Relaxed structures: P63/mmc BN(0001) on C2/c Ta2O5(110)

13 cells of BN(0001) on 2 of Ta2O5(110), with [5-4-10] along [1-10]; the film is strained by +3.4% and +0.6% in the plane and +0.5% along its normal. The learned potential PET-MAD placed the film on the substrate, for up to three pairs of terminations. DFT then relaxed up to 6 Å on each side of the interface, with the rest of the substrate held and the rest of the film rigid, and the same atoms of each slab alone.

The interface (78 B, 78 N, 80 O and 32 Ta atoms), relaxed in r2SCAN+rVV10:
268
Lattice="-1.585 6.6548 0 -11.0218 0 0 0 0 50.4" pbc="T T F"
O -9.957 6.513 6.781
O -4.446 6.513 6.781
O -8.931 3.45 6.914
O -3.42 3.45 6.914
Ta -8.878 1.623 7.428
Ta -3.367 1.623 7.428
O -11.392 3.926 7.835
O -5.881 3.926 7.835
O -10.588 1.407 7.934
O -5.077 1.407 7.934
Ta -9.732 5.003 8.024
Ta -4.222 5.003 8.024
O -7.684 1.763 8.791
O -2.173 1.763 8.791
O -8.17 5.627 8.872
O -2.66 5.627 8.872
Ta -11.549 2.69 9.257
Ta -6.038 2.69 9.257
O -10.886 5.959 9.348
O -5.375 5.959 9.348
O -9.727 3.523 9.684
O -4.217 3.523 9.684
O -7.01 3.858 10.418
O -1.5 3.858 10.418
Ta -12.444 6.007 10.392
Ta -6.933 6.007 10.392
O -11.137 1.186 10.495
O -5.626 1.186 10.495
O -8.46 1.565 11.415
O -2.949 1.565 11.415
Ta -8.825 3.437 11.461
Ta -3.314 3.437 11.461
O -8.717 5.546 11.514
O -3.206 5.546 11.514
O -11.486 5.787 12.194
O -5.976 5.787 12.194
O -10.363 3.413 12.454
O -4.852 3.413 12.454
Ta -8.113 0.199 12.679
Ta -2.603 0.199 12.679
O -7.607 3.611 12.963
O -2.096 3.611 12.963
O -6.585 0.906 13.432
O -1.074 0.906 13.432
Ta -11.589 4.319 13.715
Ta -6.078 4.319 13.715
O -9.34 1.105 13.941
O -3.829 1.105 13.941
O -9.801 5.385 14.201
O -4.29 5.385 14.201
O -7.046 5.638 14.849
O -1.535 5.638 14.849
Ta -10.869 1.094 14.973
Ta -5.358 1.094 14.973
O -11.229 2.971 15.022
O -5.718 2.971 15.022
O -8.474 3.305 15.879
O -2.963 3.305 15.879
Ta -8.834 5.182 15.928
Ta -3.323 5.182 15.928
O -7.146 0.638 16.053
O -1.635 0.638 16.053
O -9.902 0.891 16.701
O -4.391 0.891 16.701
O -10.363 5.171 16.961
O -4.852 5.171 16.961
Ta -8.113 1.957 17.186
Ta -2.603 1.957 17.186
O -7.607 5.37 17.47
O -2.096 5.37 17.47
O -6.585 2.665 17.939
O -1.074 2.665 17.939
Ta -11.589 6.077 18.222
Ta -6.078 6.077 18.222
O -9.34 2.863 18.448
O -3.829 2.863 18.448
O -8.216 0.489 18.707
O -2.705 0.489 18.707
O -10.981 0.738 19.374
O -5.471 0.739 19.373
Ta -5.369 2.852 19.444
Ta -10.873 2.85 19.452
O -11.239 4.725 19.509
O -5.736 4.725 19.514
O -3.048 5.07 20.448
Ta -7.244 0.254 20.484
Ta -1.733 0.256 20.482
O -7.17 2.429 20.51
O -1.666 2.428 20.501
O -8.534 5.069 20.453
O -9.963 2.735 21.214
O -4.458 2.738 21.207
O -8.8 0.317 21.513
O -3.288 0.317 21.508
Ta -8.148 3.568 21.692
Ta -2.663 3.557 21.67
O -6.024 0.602 21.998
O -0.511 0.604 21.999
O -12.047 4.47 22.225
O -6.538 4.447 22.331
Ta -9.969 1.223 22.844
Ta -4.458 1.222 22.834
O -9.227 4.799 23.016
O -8.32 2.321 23.112
O -2.796 2.323 23.097
O -3.702 4.794 23.062
Ta -10.889 4.559 23.623
Ta -5.345 4.561 23.72
O -10.805 2.681 23.981
O -5.264 2.664 23.981
O -11.347 6.415 24.096
O -5.842 6.444 24.097
N -5.329 4.693 26.328
B -3.852 4.519 26.526
B -5.942 6.095 26.506
B -2.051 0.436 26.637
B -4.112 1.968 26.646
B -1.806 2.981 26.605
N -3.26 3.169 26.6
B -6.178 3.472 26.563
N -7.623 3.68 26.607
N -11.983 4.198 26.572
B -8.228 5.043 26.607
N -9.693 5.207 26.618
N -3.03 5.722 26.607
N -7.391 6.24 26.62
N -3.502 0.614 26.659
B -6.418 0.945 26.667
N -7.872 1.121 26.682
B -10.773 1.454 26.735
N -1.206 1.63 26.677
N -5.567 2.138 26.707
B -8.474 2.478 26.684
B -10.524 3.999 26.684
B -1.571 5.57 26.658
B -10.3 6.582 26.684
N -10.166 0.099 26.784
N -9.924 2.651 26.764
B -10.188 0.12 29.936
N -2.069 0.459 29.925
B -3.525 0.632 29.919
N -6.431 0.974 29.927
B -7.887 1.147 29.934
N -10.789 1.481 29.94
B -1.223 1.657 29.93
N -4.129 1.993 29.92
B -5.584 2.171 29.919
N -8.492 2.507 29.935
B -9.948 2.682 29.935
N -1.833 3.016 29.926
B -3.288 3.193 29.92
N -6.193 3.531 29.917
B -7.649 3.706 29.927
N -10.555 4.043 29.932
B -12.012 4.216 29.934
N -3.896 4.553 29.914
B -5.351 4.732 29.921
N -8.256 5.065 29.926
B -9.711 5.243 29.936
N -1.597 5.575 29.933
B -3.052 5.753 29.925
N -5.959 6.09 29.919
B -7.415 6.267 29.923
N -10.316 6.602 29.94
B -8.78 0.044 33.194
N -10.236 0.22 33.194
B -2.119 0.556 33.194
N -3.575 0.732 33.194
B -6.48 1.068 33.194
N -7.936 1.244 33.194
B -10.841 1.58 33.194
N -1.275 1.755 33.194
B -4.181 2.092 33.194
N -5.636 2.267 33.194
B -8.541 2.604 33.194
N -9.998 2.779 33.194
B -1.881 3.115 33.194
N -3.337 3.291 33.194
B -6.242 3.627 33.194
N -7.698 3.803 33.194
B -10.603 4.139 33.194
N -1.037 4.315 33.194
B -3.942 4.651 33.194
N -5.398 4.827 33.194
B -8.303 5.163 33.194
N -9.759 5.339 33.194
B -1.643 5.675 33.194
N -3.099 5.851 33.194
B -6.004 6.187 33.194
N -7.46 6.363 33.194
N -8.78 0.041 36.448
B -10.236 0.217 36.448
N -2.119 0.553 36.448
B -3.575 0.729 36.448
N -6.48 1.065 36.448
B -7.936 1.241 36.448
N -10.841 1.577 36.448
B -1.275 1.753 36.448
N -4.18 2.089 36.448
B -5.636 2.265 36.448
N -8.541 2.601 36.448
B -9.997 2.777 36.448
N -1.881 3.112 36.448
B -3.337 3.289 36.448
N -6.242 3.624 36.448
B -7.698 3.8 36.448
N -10.603 4.136 36.448
B -1.037 4.312 36.448
N -3.942 4.648 36.448
B -5.398 4.824 36.448
N -8.303 5.16 36.448
B -9.759 5.336 36.448
N -1.643 5.672 36.448
B -3.099 5.848 36.448
N -6.003 6.184 36.448
B -7.46 6.36 36.448
B -8.781 0.041 39.84
N -10.238 0.216 39.84
B -2.121 0.553 39.84
N -3.577 0.728 39.84
B -6.482 1.065 39.84
N -7.938 1.24 39.84
B -10.843 1.577 39.84
N -1.277 1.752 39.84
B -4.182 2.089 39.84
N -5.638 2.264 39.84
B -8.543 2.601 39.84
N -9.999 2.776 39.84
B -1.883 3.113 39.84
N -3.339 3.288 39.84
B -6.244 3.625 39.84
N -7.7 3.8 39.84
B -10.605 4.136 39.84
N -1.039 4.312 39.84
B -3.944 4.648 39.84
N -5.4 4.824 39.84
B -8.305 5.16 39.84
N -9.761 5.335 39.84
B -1.644 5.672 39.84
N -3.1 5.847 39.84
B -6.005 6.184 39.84
N -7.462 6.359 39.84
N -8.767 0.032 43.209
B -10.223 0.208 43.207
N -2.106 0.544 43.209
B -3.562 0.72 43.207
N -6.467 1.056 43.209
B -7.923 1.232 43.207
N -10.828 1.568 43.209
B -1.262 1.744 43.207
N -4.168 2.08 43.209
B -5.623 2.256 43.207
N -8.529 2.592 43.209
B -9.984 2.768 43.207
N -1.868 3.104 43.209
B -3.324 3.279 43.207
N -6.229 3.615 43.209
B -7.685 3.791 43.207
N -10.59 4.127 43.209
B -1.024 4.303 43.207
N -3.929 4.639 43.209
B -5.385 4.815 43.207
N -8.29 5.151 43.209
B -9.746 5.327 43.207
N -1.63 5.663 43.209
B -3.086 5.839 43.207
N -5.991 6.175 43.209
B -7.447 6.351 43.207

The strained slab of P63/mmc BN(0001) alone (78 B and 78 N atoms), relaxed in r2SCAN+rVV10:
156
Lattice="-1.585 6.6548 0 -11.0218 0 0 0 0 30.24" pbc="T T F"
B -8.799 0.064 6.732
N -10.255 0.24 6.731
B -2.138 0.577 6.732
N -3.595 0.753 6.731
B -6.499 1.088 6.732
N -7.955 1.263 6.731
B -10.86 1.6 6.733
N -1.294 1.776 6.731
B -4.2 2.113 6.733
N -5.656 2.288 6.731
B -8.56 2.623 6.733
N -10.016 2.799 6.732
B -1.9 3.136 6.732
N -3.356 3.312 6.732
B -6.26 3.648 6.732
N -7.717 3.823 6.731
B -10.621 4.159 6.733
N -1.056 4.335 6.731
B -3.961 4.673 6.733
N -5.417 4.848 6.731
B -8.322 5.183 6.733
N -9.779 5.358 6.731
B -1.661 5.695 6.733
N -3.118 5.871 6.731
B -6.022 6.208 6.733
N -7.479 6.383 6.731
N -8.798 0.052 10.097
B -10.254 0.227 10.097
N -2.138 0.563 10.097
B -3.593 0.74 10.097
N -6.499 1.076 10.097
B -7.954 1.252 10.098
N -10.86 1.587 10.097
B -1.294 1.763 10.097
N -4.199 2.099 10.097
B -5.655 2.276 10.097
N -8.56 2.611 10.097
B -10.016 2.787 10.097
N -1.899 3.123 10.098
B -3.355 3.299 10.097
N -6.26 3.635 10.097
B -7.716 3.811 10.097
N -10.621 4.147 10.097
B -1.056 4.323 10.098
N -3.961 4.659 10.097
B -5.417 4.835 10.098
N -8.322 5.171 10.097
B -9.778 5.347 10.097
N -1.661 5.683 10.097
B -3.117 5.859 10.097
N -6.022 6.195 10.097
B -7.478 6.371 10.097
B -8.806 0.063 13.494
N -10.262 0.239 13.493
B -2.146 0.575 13.494
N -3.602 0.751 13.493
B -6.507 1.087 13.494
N -7.963 1.263 13.493
B -10.868 1.599 13.494
N -1.302 1.774 13.493
B -4.207 2.111 13.494
N -5.663 2.286 13.493
B -8.568 2.623 13.494
N -10.024 2.798 13.493
B -1.907 3.134 13.494
N -3.363 3.31 13.493
B -6.268 3.646 13.494
N -7.724 3.822 13.493
B -10.629 4.158 13.494
N -1.064 4.334 13.493
B -3.969 4.67 13.494
N -5.425 4.846 13.493
B -8.33 5.182 13.494
N -9.786 5.358 13.493
B -1.669 5.694 13.494
N -3.125 5.87 13.493
B -6.03 6.206 13.494
N -7.486 6.382 13.493
N -8.806 0.06 16.748
B -10.262 0.236 16.747
N -2.145 0.572 16.748
B -3.601 0.748 16.747
N -6.507 1.084 16.748
B -7.963 1.26 16.747
N -10.867 1.596 16.748
B -1.302 1.772 16.747
N -4.207 2.108 16.748
B -5.663 2.284 16.747
N -8.568 2.62 16.748
B -10.024 2.796 16.747
N -1.907 3.131 16.748
B -3.363 3.308 16.747
N -6.268 3.643 16.748
B -7.724 3.819 16.747
N -10.629 4.155 16.748
B -1.064 4.331 16.747
N -3.969 4.667 16.748
B -5.425 4.843 16.747
N -8.33 5.179 16.748
B -9.786 5.355 16.747
N -1.669 5.691 16.748
B -3.125 5.867 16.747
N -6.03 6.203 16.748
B -7.486 6.379 16.747
B -8.808 0.06 20.139
N -10.264 0.235 20.139
B -2.147 0.572 20.139
N -3.603 0.747 20.139
B -6.508 1.084 20.139
N -7.965 1.259 20.139
B -10.869 1.596 20.139
N -1.304 1.771 20.139
B -4.209 2.108 20.139
N -5.665 2.283 20.139
B -8.57 2.62 20.139
N -10.026 2.795 20.139
B -1.909 3.132 20.139
N -3.365 3.307 20.139
B -6.27 3.644 20.139
N -7.726 3.819 20.139
B -10.631 4.155 20.139
N -1.066 4.331 20.139
B -3.97 4.667 20.139
N -5.427 4.842 20.139
B -8.332 5.179 20.139
N -9.788 5.354 20.139
B -1.671 5.691 20.139
N -3.127 5.866 20.139
B -6.032 6.203 20.139
N -7.488 6.378 20.139
N -8.793 0.051 23.509
B -10.249 0.227 23.507
N -2.133 0.563 23.509
B -3.588 0.739 23.507
N -6.494 1.075 23.509
B -7.949 1.251 23.507
N -10.855 1.587 23.509
B -1.289 1.763 23.507
N -4.194 2.099 23.509
B -5.65 2.275 23.507
N -8.555 2.611 23.509
B -10.011 2.787 23.507
N -1.894 3.123 23.509
B -3.35 3.298 23.507
N -6.256 3.634 23.509
B -7.711 3.81 23.507
N -10.617 4.146 23.509
B -1.051 4.322 23.507
N -3.956 4.658 23.509
B -5.412 4.834 23.507
N -8.317 5.17 23.509
B -9.773 5.346 23.507
N -1.656 5.682 23.509
B -3.112 5.858 23.507
N -6.017 6.194 23.509
B -7.473 6.37 23.507
